Relaxed structures from a DFT study of N on O's site in amorphous In-Ga-Zn oxide (In:Ga:Zn = 4:1:1)

They can include metastable forms and reference structures, such as a clean host or a free molecule. Learned potentials proposed many of the starting structures, and made any amorphous part.

A periodic cell (Ga12In48NO101Zn12, net moment 1 μB), relaxed in HSE06:
174
Lattice="13.0452 0 0 0 13.0452 0 0 0 13.0452" pbc="T T T"
O 9.531 2.465 0.274
O 9.872 5.457 0.313
O 3.277 8.431 0.27
O 5.97 10.374 0.278
Ga 2.378 12.67 0.268
O 7.533 8.161 0.388
In 12.521 11.564 0.439
O 5.372 5.992 0.548
O 12.302 4.3 0.624
O 0.273 6.908 0.599
O 0.742 9.736 0.606
O 7.023 3.447 0.678
O 8.505 11.216 0.835
O 2.468 1.374 0.925
O 10.787 8.165 0.955
In 6.586 12.198 1.173
Zn 10.547 1.07 1.288
O 12.553 1.669 1.444
O 2.242 4.337 1.37
In 4.3 9.959 1.433
In 11.503 6.208 1.536
In 8.719 4.258 1.605
In 4.303 4.492 1.566
O 7.53 0.938 1.844
O 1.293 12.218 1.761
In 1.57 8.03 1.862
In 7.89 9.575 1.917
Zn 6.393 6.898 2.011
O 4.563 12.035 1.954
Ga 12.296 3.359 2.276
O 11.796 11.06 2.312
O 4.755 2.768 2.608
O 10.48 3.553 2.648
O 8.063 6.042 2.598
O 5.955 8.761 2.627
In 1.308 1.078 2.696
Ga 6.478 2.22 2.666
In 11.195 9.083 2.847
Zn 0.979 10.624 2.763
O 2.46 6.508 2.905
O 2.862 9.503 2.895
O 12.878 5.215 3.011
O 10.049 0.482 3.113
Ga 1.641 4.75 3.075
O 6.993 11.286 3.217
O 5.239 5.6 3.346
O 0.211 8.86 3.384
O 0.676 2.93 3.473
O 7.65 3.504 3.452
O 11.025 6.992 3.458
O 9.131 9.048 3.506
In 4.587 12.707 3.84
In 8.166 12.948 3.823
In 11.434 12.299 3.945
O 6.157 0.958 4.123
O 0.048 0.374 4.296
O 2.955 0.886 4.296
In 9.128 6.622 4.294
Ga 6.518 4.755 4.388
In 9.626 3.087 4.456
O 2.794 4.337 4.463
In 5.979 9.659 4.482
Zn 3.878 2.759 4.628
In 3.606 6.339 4.633
O 1.462 11.027 4.691
Ga 2.959 9.686 4.765
In 12.344 5.978 4.888
O 11.286 10.431 4.869
O 4.335 10.966 4.975
Zn 12.939 2.381 5.241
O 10.277 4.976 5.208
O 4.361 8.278 5.215
O 8.455 1.542 5.292
O 7.352 6.004 5.432
O 5.694 3.459 5.487
In 9.363 9.825 5.547
In 0.041 9.652 5.578
O 8.934 11.921 5.56
In 1.608 12.849 5.643
O 11.057 2.258 5.689
O 1.592 6.338 5.73
O 9.286 7.768 6.048
O 7.252 9.863 6.017
O 12.941 4.313 6.141
O 12.253 7.758 6.053
In 6.599 1.58 6.206
O 2.035 9.079 6.266
O 5.981 12.615 6.453
O 0.849 1.429 6.696
In 1.956 4.545 6.731
O 3.37 2.979 6.754
O 4.125 5.815 6.78
In 9.736 1.019 6.927
Ga 7.523 11.622 6.855
Zn 4.432 11.658 6.985
In 11.046 3.976 7.119
Zn 0.903 7.419 7.161
In 7.739 6.946 7.288
In 4.111 7.857 7.344
O 11.46 13.034 7.311
O 2.789 12.581 7.373
In 5.117 4.135 7.52
In 10.787 7.717 7.591
O 0.142 10.477 7.612
O 9.331 2.919 7.738
O 10.271 9.799 7.676
Zn 2.669 1.552 7.784
O 8.176 0.076 7.895
O 6.529 2.607 7.991
O 4.229 9.969 7.961
O 10.25 5.673 8.052
Ga 12.75 1.1 8.167
In 2.077 10.061 8.281
O 6.006 7.777 8.37
O 12.1 2.782 8.55
O 6.973 5.338 8.527
O 7.482 10.604 8.506
In 11.478 11.326 8.511
O 2.363 7.874 8.557
O 12.561 7.083 8.675
O 8.874 7.851 8.852
O 1.83 4.723 8.96
Zn 5.795 9.68 9.132
In 8.379 3.914 9.222
O 1.421 1.541 9.264
O 4.351 3.076 9.344
Ga 8.957 9.645 9.296
Ga 5.846 2.064 9.634
O 12.559 12.814 9.656
O 5.751 0.287 9.796
In 7.656 12.355 9.764
In 11.093 5.958 9.943
In 1.232 6.61 9.903
Ga 6.402 6.668 9.925
O 9.807 11.285 9.852
In 0.392 3.353 10.012
O 2.231 10.912 10.159
In 1.613 12.86 10.346
O 9.943 4.303 10.525
In 3.357 4.175 10.742
O 5.022 5.606 10.65
O 6.108 10.818 10.712
O 7.11 2.912 10.782
O 12.814 5.211 10.919
O 5.674 8.181 11.031
N 0.828 8.304 11.115
O 7.629 6.046 11.232
O 8.484 9.469 11.227
Zn 11.741 0.458 11.277
O 10.713 7.449 11.258
In 4.858 12.237 11.434
O 12.217 2.292 11.497
O 3.249 0.459 11.576
O 2.539 6.003 11.577
O 8.365 13.028 11.556
O 1.671 3.316 11.72
Ga 6.772 9.4 11.965
In 2.082 9.722 11.98
In 6.348 4.583 12.086
In 4.284 7.049 12.142
O 11.513 10.418 12.062
In 9.599 11.276 12.086
In 10.832 3.689 12.252
O 0.738 12.851 12.274
In 9.027 7.23 12.373
In 12.161 8.492 12.394
O 4.481 3.592 12.524
In 7.701 1.649 12.619
O 5.769 0.592 12.807
Zn 0.691 1.94 12.849
In 1.048 5.099 12.816
O 3.34 11.163 12.799
O 10.92 12.863 12.872
Zn 4.113 1.775 12.952

A periodic cell (Ga12In48NO101Zn12, charge -1), relaxed in r2SCAN:
174
Lattice="13.0452 0 0 0 13.0452 0 0 0 13.0452" pbc="T T T"
O 9.874 5.482 0.246
O 9.522 2.476 0.282
O 3.291 8.427 0.32
O 5.984 10.336 0.337
Ga 2.379 12.686 0.301
O 7.533 8.149 0.399
In 12.528 11.559 0.45
O 5.382 6.005 0.525
O 0.293 6.946 0.495
O 12.297 4.309 0.614
O 0.726 9.725 0.555
O 7.008 3.465 0.665
O 10.82 8.21 0.841
O 8.492 11.26 0.847
O 2.479 1.389 0.954
In 6.531 12.217 1.158
Zn 10.563 1.101 1.303
O 2.244 4.29 1.363
O 12.57 1.681 1.456
In 11.518 6.254 1.451
In 4.303 9.957 1.502
In 8.73 4.272 1.572
In 4.315 4.492 1.56
O 7.524 0.939 1.842
In 1.557 8.045 1.849
O 1.283 12.209 1.792
In 7.864 9.6 1.921
Zn 6.42 6.903 1.971
O 4.559 12.038 2.037
Ga 12.311 3.384 2.273
O 11.751 11.097 2.317
O 4.755 2.755 2.605
O 10.493 3.565 2.625
O 8.087 6.057 2.56
O 5.948 8.736 2.647
In 1.341 1.093 2.73
Ga 6.474 2.209 2.688
O 2.503 6.5 2.84
In 11.202 9.098 2.788
Zn 0.999 10.652 2.844
O 2.837 9.517 2.942
O 12.905 5.25 2.956
O 10.065 0.542 3.137
Ga 1.66 4.748 3.066
O 6.981 11.274 3.246
O 5.276 5.596 3.318
O 7.667 3.502 3.429
O 11.037 7.006 3.399
O 0.21 8.888 3.354
O 0.678 2.959 3.493
O 9.147 9.063 3.495
In 8.174 12.941 3.81
In 11.456 12.332 3.977
In 4.62 12.664 3.96
O 6.171 0.96 4.149
O 0.084 0.395 4.33
O 2.982 0.901 4.311
In 9.146 6.63 4.266
In 9.634 3.047 4.423
O 2.848 4.323 4.414
Ga 6.536 4.741 4.38
In 5.972 9.629 4.512
Zn 3.905 2.74 4.636
In 3.627 6.328 4.601
Ga 2.928 9.658 4.824
O 1.468 11.056 4.773
In 12.359 5.985 4.851
O 11.322 10.463 4.913
O 4.315 10.914 5.065
Zn 12.945 2.393 5.247
O 10.29 4.968 5.17
O 4.377 8.257 5.206
O 8.451 1.523 5.283
O 7.363 6.009 5.409
O 5.734 3.445 5.491
In 9.393 9.83 5.548
O 1.55 6.282 5.613
O 8.937 11.928 5.583
O 11.065 2.221 5.673
In 0.058 9.69 5.688
In 1.66 12.904 5.72
O 9.31 7.766 6.035
O 12.246 7.768 6.039
O 7.275 9.829 6.033
O 12.917 4.312 6.148
In 6.613 1.523 6.26
O 2.002 8.975 6.268
O 5.913 12.549 6.44
O 0.856 1.505 6.718
O 3.39 3.022 6.728
In 1.943 4.548 6.743
O 4.103 5.819 6.747
In 9.745 0.951 6.896
Ga 7.478 11.588 6.854
In 11.014 3.968 7.095
Zn 0.921 7.344 7.093
Zn 4.352 11.584 7.129
In 7.772 6.916 7.283
In 4.112 7.878 7.327
O 11.492 12.999 7.321
O 2.91 12.795 7.394
In 5.136 4.157 7.496
In 10.796 7.705 7.592
O 9.302 2.872 7.678
O 10.274 9.798 7.696
O 0.176 10.436 7.75
O 8.104 0.09 7.865
Zn 2.772 1.66 7.894
O 6.518 2.6 8.028
O 10.12 5.65 8.014
O 4.137 9.902 8.084
Ga 12.759 1.121 8.167
O 6.029 7.776 8.359
O 6.933 5.31 8.498
O 2.376 7.643 8.493
O 7.449 10.588 8.518
O 12.04 2.78 8.564
O 12.54 6.929 8.602
In 11.491 11.309 8.582
In 1.837 9.709 8.82
O 8.876 7.842 8.866
O 1.809 4.712 8.985
In 8.333 3.851 9.171
Zn 5.753 9.665 9.18
O 1.397 1.584 9.271
O 4.261 2.991 9.312
Ga 8.943 9.639 9.296
Ga 5.788 2.036 9.652
O 12.575 12.818 9.685
O 5.692 0.25 9.751
In 7.623 12.356 9.769
In 11.028 5.911 9.903
Ga 6.402 6.679 9.904
O 9.758 11.3 9.853
In 0.363 3.376 10.01
In 1.163 6.673 9.977
O 2.611 11.093 10.226
In 1.633 12.898 10.342
O 9.899 4.247 10.49
O 5.012 5.606 10.614
In 3.331 4.184 10.707
N 0.898 8.688 10.691
O 7.063 2.899 10.776
O 6.135 10.824 10.755
O 12.764 5.226 10.946
O 5.649 8.206 11.017
O 7.642 6.092 11.206
O 10.774 7.49 11.163
O 8.493 9.432 11.25
Zn 11.756 0.452 11.306
In 4.729 12.183 11.346
O 8.388 0.023 11.532
O 12.216 2.29 11.507
O 3.231 0.525 11.614
O 2.519 6.018 11.576
O 1.661 3.312 11.725
Ga 6.764 9.392 11.989
In 2.145 9.717 11.996
O 11.512 10.467 12.014
In 6.357 4.61 12.066
In 4.265 7.057 12.132
In 9.593 11.308 12.098
In 10.826 3.696 12.234
In 12.295 8.551 12.202
In 9.09 7.33 12.341
O 0.744 12.86 12.29
O 4.474 3.606 12.501
In 7.677 1.654 12.623
O 5.747 0.572 12.763
In 1.059 5.082 12.828
Zn 4.125 1.788 12.946
Zn 0.703 1.944 12.861
O 3.362 11.179 12.885
O 10.919 12.886 12.9

A periodic cell (Ga12In48NO101Zn12, charge -1), relaxed in HSE06:
174
Lattice="13.0452 0 0 0 13.0452 0 0 0 13.0452" pbc="T T T"
O 9.536 2.463 0.27
O 9.88 5.476 0.281
O 3.303 8.431 0.311
O 5.981 10.346 0.326
Ga 2.368 12.687 0.286
O 7.566 8.166 0.401
In 12.525 11.549 0.439
O 5.385 6.002 0.541
O 0.307 6.94 0.51
O 7.049 3.47 0.638
O 12.305 4.316 0.613
O 0.736 9.727 0.556
O 8.489 11.239 0.817
O 2.466 1.387 0.95
O 10.853 8.195 0.854
In 6.56 12.208 1.171
Zn 10.559 1.082 1.299
O 12.561 1.691 1.448
O 2.262 4.344 1.362
In 11.531 6.253 1.458
In 4.306 9.966 1.482
In 8.733 4.27 1.587
In 4.326 4.493 1.566
O 1.276 12.219 1.776
O 7.53 0.935 1.856
In 1.56 8.05 1.851
In 7.882 9.602 1.924
Zn 6.416 6.902 2
O 4.585 12.029 2.026
Ga 12.3 3.386 2.273
O 11.783 11.074 2.313
O 4.775 2.75 2.574
O 10.479 3.538 2.638
O 8.081 6.041 2.589
O 5.966 8.751 2.648
In 1.311 1.096 2.71
Ga 6.481 2.191 2.708
In 11.21 9.078 2.781
Zn 0.986 10.65 2.822
O 2.469 6.532 2.889
O 2.839 9.528 2.916
O 12.893 5.24 2.969
O 10.059 0.486 3.13
Ga 1.655 4.769 3.061
O 7.01 11.27 3.231
O 5.263 5.595 3.333
O 0.203 8.877 3.346
O 7.657 3.496 3.439
O 11.022 6.984 3.402
O 0.665 2.953 3.484
O 9.177 9.091 3.481
In 8.176 12.929 3.827
In 4.586 12.674 3.927
In 11.459 12.305 3.956
O 6.156 0.935 4.152
O 0.066 0.389 4.309
O 2.963 0.904 4.283
In 9.147 6.598 4.285
In 9.621 3.054 4.439
O 2.848 4.331 4.388
Ga 6.521 4.735 4.387
In 5.964 9.646 4.503
Zn 3.882 2.749 4.625
In 3.614 6.324 4.625
Ga 2.922 9.655 4.798
O 1.451 11.048 4.755
In 12.344 5.967 4.857
O 11.323 10.469 4.925
O 4.309 10.923 5.023
Zn 12.925 2.381 5.245
O 10.284 4.956 5.181
O 4.368 8.265 5.201
O 8.438 1.525 5.294
O 7.369 5.977 5.428
O 5.7 3.429 5.475
In 9.388 9.825 5.535
O 1.55 6.253 5.649
O 8.92 11.913 5.582
O 11.04 2.229 5.688
In 0.051 9.669 5.663
In 1.643 12.892 5.676
O 12.23 7.748 6.026
O 9.287 7.762 6.027
O 7.27 9.827 6.014
O 12.905 4.301 6.147
In 6.589 1.509 6.245
O 1.979 8.958 6.215
O 5.924 12.543 6.462
O 0.827 1.46 6.712
O 3.351 3.046 6.739
O 4.138 5.842 6.749
In 1.911 4.548 6.775
In 9.72 0.979 6.921
Ga 7.483 11.582 6.857
In 11.021 3.957 7.112
Zn 0.907 7.355 7.089
Zn 4.344 11.57 7.103
In 7.736 6.941 7.278
In 4.1 7.901 7.325
O 2.91 12.793 7.314
O 11.452 13.021 7.346
In 5.119 4.154 7.487
In 10.783 7.7 7.579
O 9.318 2.882 7.735
O 10.265 9.791 7.678
O 0.142 10.402 7.74
Zn 2.71 1.632 7.826
O 8.118 0.075 7.879
O 6.5 2.601 7.982
O 10.182 5.646 8.034
O 4.15 9.902 8.069
Ga 12.747 1.112 8.181
O 6.017 7.769 8.368
O 6.961 5.324 8.514
O 2.364 7.675 8.487
O 7.45 10.589 8.521
In 11.471 11.313 8.55
O 12.074 2.788 8.568
O 12.543 6.987 8.618
O 8.876 7.843 8.84
In 1.739 9.683 8.873
O 1.804 4.723 8.985
In 8.371 3.908 9.201
Zn 5.744 9.673 9.181
O 1.411 1.575 9.272
O 4.319 3.073 9.325
Ga 8.941 9.636 9.286
Ga 5.821 2.073 9.633
O 12.581 12.81 9.671
O 5.721 0.295 9.796
O 9.777 11.284 9.847
In 7.621 12.356 9.768
In 11.073 5.933 9.911
Ga 6.409 6.682 9.915
In 0.383 3.377 10.015
In 1.181 6.671 9.976
O 2.529 11.073 10.214
In 1.636 12.9 10.349
O 9.934 4.287 10.515
O 5.029 5.62 10.648
In 3.353 4.195 10.73
N 0.903 8.658 10.728
O 7.097 2.922 10.762
O 6.123 10.84 10.752
O 12.8 5.237 10.934
O 5.662 8.208 11.033
O 7.645 6.093 11.221
O 10.773 7.471 11.197
O 8.488 9.443 11.231
Zn 11.768 0.46 11.299
In 4.78 12.222 11.393
O 8.389 0.018 11.524
O 12.223 2.303 11.503
O 3.24 0.508 11.624
O 2.54 6.021 11.576
O 1.673 3.328 11.723
Ga 6.777 9.402 11.988
In 2.145 9.715 12.005
O 11.505 10.444 12.039
In 6.365 4.61 12.071
In 4.285 7.058 12.146
In 9.598 11.299 12.082
In 10.83 3.694 12.248
In 12.297 8.542 12.211
O 0.738 12.863 12.28
In 9.089 7.304 12.351
O 4.49 3.605 12.511
In 7.694 1.656 12.613
O 5.769 0.578 12.793
In 1.068 5.095 12.821
Zn 0.702 1.952 12.856
O 3.356 11.184 12.872
O 10.929 12.871 12.887
Zn 4.13 1.789 12.973
